Relaxed crystal structures

Zr2Si3Se (Cmcm), relaxed in r2SCAN:
{"group": "Cmcm", "cell": {"a": 3.655, "b": 31.862, "c": 3.648}, "sites": [["Zr", "4c", 0, 0.0497, 0.25], ["Zr", "4c", 0, 0.3153, 0.25], ["Si", "4c", 0, 0.476, 0.25], ["Si", "4c", 0, 0.6172, 0.25], ["Si", "4c", 0, 0.8827, 0.25], ["Se", "4c", 0, 0.2167, 0.25]]}

ScZrSi3Cl (Cmcm), relaxed in r2SCAN:
{"group": "Cmcm", "cell": {"a": 3.612, "b": 32.84, "c": 3.618}, "sites": [["Zr", "4c", 0, 0.0486, 0.25], ["Sc", "4c", 0, 0.3217, 0.25], ["Si", "4c", 0, 0.4767, 0.25], ["Si", "4c", 0, 0.6147, 0.25], ["Si", "4c", 0, 0.8851, 0.25], ["Cl", "4c", 0, 0.2133, 0.25]]}

ThScSi3Cl (Cmcm), relaxed in r2SCAN:
{"group": "Cmcm", "cell": {"a": 3.772, "b": 34.217, "c": 3.749}, "sites": [["Th", "4c", 0, 0.0593, 0.25], ["Sc", "4c", 0, 0.3075, 0.25], ["Si", "4c", 0, 0.4803, 0.25], ["Si", "4c", 0, 0.6316, 0.25], ["Si", "4c", 0, 0.8682, 0.25], ["Cl", "4c", 0, 0.2223, 0.25]]}

ZrTiSi3Se (Cmcm), relaxed in r2SCAN:
{"group": "Cmcm", "cell": {"a": 3.552, "b": 31.497, "c": 3.57}, "sites": [["Ti", "4c", 0, 0.044, 0.25], ["Zr", "4c", 0, 0.3242, 0.25], ["Si", "4c", 0, 0.4748, 0.25], ["Si", "4c", 0, 0.6074, 0.25], ["Si", "4c", 0, 0.8927, 0.25], ["Se", "4c", 0, 0.2111, 0.25]]}

ZrNbSi3Se (Cmcm), relaxed in r2SCAN:
{"group": "Cmcm", "cell": {"a": 3.562, "b": 32.133, "c": 3.58}, "sites": [["Nb", "4c", 0, 0.0472, 0.25], ["Zr", "4c", 0, 0.3233, 0.25], ["Si", "4c", 0, 0.4749, 0.25], ["Si", "4c", 0, 0.6104, 0.25], ["Si", "4c", 0, 0.8896, 0.25], ["Se", "4c", 0, 0.2114, 0.25]]}

HfZr2TiSi6Se2 (Amm2), relaxed in r2SCAN:
{"group": "Amm2", "cell": {"a": 3.601, "b": 3.597, "c": 31.493}, "sites": [["Ti", "2a", 0, 0, 0.0432], ["Hf", "2b", 0.5, 0, 0.9496], ["Zr", "2a", 0, 0, 0.3137], ["Zr", "2b", 0.5, 0, 0.6747], ["Si", "2a", 0, 0, 0.4756], ["Si", "2b", 0.5, 0, 0.5254], ["Si", "2a", 0, 0, 0.6065], ["Si", "2b", 0.5, 0, 0.1063], ["Si", "2a", 0, 0, 0.8821], ["Si", "2b", 0.5, 0, 0.3822], ["Se", "2a", 0, 0, 0.2085], ["Se", "2b", 0.5, 0, 0.7801]]}

HfTiSi3Se (Cmcm), relaxed in r2SCAN:
{"group": "Cmcm", "cell": {"a": 3.526, "b": 32.09, "c": 3.544}, "sites": [["Ti", "4c", 0, 0.0436, 0.25], ["Hf", "4c", 0, 0.3279, 0.25], ["Si", "4c", 0, 0.4752, 0.25], ["Si", "4c", 0, 0.6059, 0.25], ["Si", "4c", 0, 0.8941, 0.25], ["Se", "4c", 0, 0.2078, 0.25]]}

HfZr2TiSi6Se2 (Pmma), relaxed in r2SCAN:
{"group": "Pmma", "cell": {"a": 3.601, "b": 3.595, "c": 31.569}, "sites": [["Ti", "2e", 0.25, 0, 0.0433], ["Hf", "2f", 0.25, 0.5, 0.5494], ["Zr", "2f", 0.25, 0.5, 0.8256], ["Zr", "2e", 0.25, 0, 0.3151], ["Si", "2f", 0.25, 0.5, 0.9749], ["Si", "2f", 0.25, 0.5, 0.1064], ["Si", "2e", 0.25, 0, 0.8937], ["Si", "2e", 0.25, 0, 0.4755], ["Si", "2e", 0.25, 0, 0.6169], ["Si", "2f", 0.25, 0.5, 0.3831], ["Se", "2e", 0.25, 0, 0.2084], ["Se", "2f", 0.25, 0.5, 0.7188]]}

HfZr2TiSi6Se2 (P4mm), relaxed in r2SCAN:
{"group": "P4mm", "cell": {"a": 3.571, "c": 16.429}, "sites": [["Si", "2c", 0.5, 0, 0], ["Zr", "1a", 0, 0, 0.131], ["Se", "1b", 0.5, 0.5, 0.2035], ["Si", "1a", 0, 0, 0.3567], ["Ti", "1b", 0.5, 0.5, 0.3726], ["Si", "2c", 0.5, 0, 0.4947], ["Zr", "1a", 0, 0, 0.6268], ["Se", "1b", 0.5, 0.5, 0.6957], ["Si", "1a", 0, 0, 0.8121], ["Hf", "1b", 0.5, 0.5, 0.8697]]}
